Relaxed surfaces of TlSc5Au4 (R-3m)

Miller indices refer to the conventional cell with roughly a = 4.8 Å, c = 29.7 Å. A slab's termination, or an adsorbate's site, needn't be the most stable one. Unless it was free, the lattice is the bulk crystal's, which may come from another functional.

A (11-20) slab (16 Au, 20 Sc and 4 Tl atoms), relaxed in r2SCAN:
40
Lattice="8.3676 0 0 2.7892 9.9341 0 0 0 22.1465" pbc="T T F"
Tl 0 0 6.979
Sc 2.845 1.081 7.36
Sc 5.578 4.967 7.419
Sc 8.312 8.853 7.36
Sc 8.448 3.068 7.538
Sc 2.709 6.866 7.538
Au 5.597 2.001 7.691
Au 2.835 3.953 7.728
Au 8.322 5.981 7.728
Au 5.56 7.933 7.691
Au 1.474 1.751 9.721
Au 6.887 4.049 9.736
Au 4.27 5.885 9.736
Au 9.683 8.183 9.721
Tl 4.184 0 9.811
Sc 7.04 1.099 9.847
Sc 4.116 8.835 9.847
Sc 4.199 3.037 9.948
Sc 1.395 4.967 9.912
Sc 6.958 6.897 9.948
Sc 8.383 3.037 12.198
Sc 5.578 4.967 12.234
Sc 2.774 6.897 12.198
Tl 0 0 12.336
Sc 2.857 1.099 12.299
Sc 8.3 8.835 12.299
Au 5.658 1.751 12.426
Au 2.703 4.049 12.41
Au 8.454 5.885 12.41
Au 5.499 8.183 12.426
Au 7.019 3.953 14.418
Au 4.138 5.981 14.418
Au 1.413 2.001 14.456
Au 9.743 7.933 14.456
Sc 4.264 3.068 14.608
Sc 6.893 6.866 14.608
Sc 1.395 4.967 14.728
Sc 7.029 1.081 14.787
Sc 4.128 8.853 14.787
Tl 4.184 0 15.167

A (11-20) slab with H added as an adsorbate (16 Au, 1 H, 20 Sc and 4 Tl atoms), relaxed in r2SCAN with the first 20 atoms held:
41
Lattice="8.3676 0 0 2.7892 9.9341 0 0 0 22.1465" pbc="T T F"
Tl 0 0 5.729
Sc 2.845 1.081 6.11
Sc 8.312 8.853 6.11
Sc 5.578 4.967 6.169
Sc 8.448 3.068 6.288
Sc 2.709 6.866 6.288
Au 5.597 2.001 6.441
Au 5.56 7.933 6.441
Au 2.835 3.953 6.478
Au 8.322 5.981 6.478
Au 1.474 1.751 8.471
Au 6.887 4.049 8.486
Au 4.27 5.885 8.486
Au 9.683 8.183 8.471
Tl 4.184 0 8.561
Sc 7.04 1.099 8.597
Sc 4.116 8.835 8.597
Sc 4.199 3.037 8.698
Sc 1.395 4.967 8.662
Sc 6.958 6.897 8.698
Sc 8.375 3.015 10.93
Sc 2.782 6.919 10.93
Sc 2.867 1.095 11.035
Sc 5.578 4.967 10.99
Sc 8.289 8.839 11.035
Tl 0 0 11.134
Au 2.746 4.098 11.092
Au 8.411 5.836 11.092
Au 5.682 1.745 11.251
Au 5.475 8.189 11.251
Au 1.487 2.118 13.147
Au 9.67 7.816 13.147
Au 7.036 3.909 13.165
Au 4.12 6.025 13.165
Sc 4.277 3.098 13.356
Sc 1.395 4.967 13.437
Sc 6.88 6.836 13.356
Sc 7.095 1.029 13.648
Sc 4.061 8.905 13.648
Tl 4.184 0 13.822
H 0 0 14.747

A (11-20) slab with CO added as an adsorbate (16 Au, 1 C, 1 O, 20 Sc and 4 Tl atoms), relaxed in r2SCAN with the first 20 atoms held:
42
Lattice="8.3676 0 0 2.7892 9.9341 0 0 0 22.1465" pbc="T T F"
Tl 0 0 5.729
Sc 2.845 1.081 6.11
Sc 8.312 8.853 6.11
Sc 5.578 4.967 6.169
Sc 8.448 3.068 6.288
Sc 2.709 6.866 6.288
Au 5.597 2.001 6.441
Au 5.56 7.933 6.441
Au 2.835 3.953 6.478
Au 8.322 5.981 6.478
Au 1.474 1.751 8.471
Au 6.887 4.049 8.486
Au 4.27 5.885 8.486
Au 9.683 8.183 8.471
Tl 4.184 0 8.561
Sc 7.04 1.099 8.597
Sc 4.116 8.835 8.597
Sc 4.199 3.037 8.698
Sc 1.395 4.967 8.662
Sc 6.958 6.897 8.698
Sc 2.794 6.933 10.945
Sc 2.845 1.1 11.016
Sc 8.364 3.014 10.955
Sc 5.582 4.969 10.967
Sc 8.317 8.84 11.045
Au 2.707 4.101 11.087
Au 8.453 5.852 11.097
Tl 8.358 0.018 11.168
Au 5.659 1.749 11.202
Au 5.511 8.196 11.192
Au 4.154 5.976 13.141
Au 1.511 2.095 13.171
Au 7.008 3.972 13.155
Au 9.693 7.803 13.193
Sc 4.26 3.078 13.323
Sc 6.907 6.853 13.339
Sc 1.398 4.959 13.446
Sc 4.067 8.866 13.69
Tl 4.172 0.003 13.752
Sc 7.08 1.097 13.778
C 2.78 9.746 15.094
O 7.541 0.473 15.727
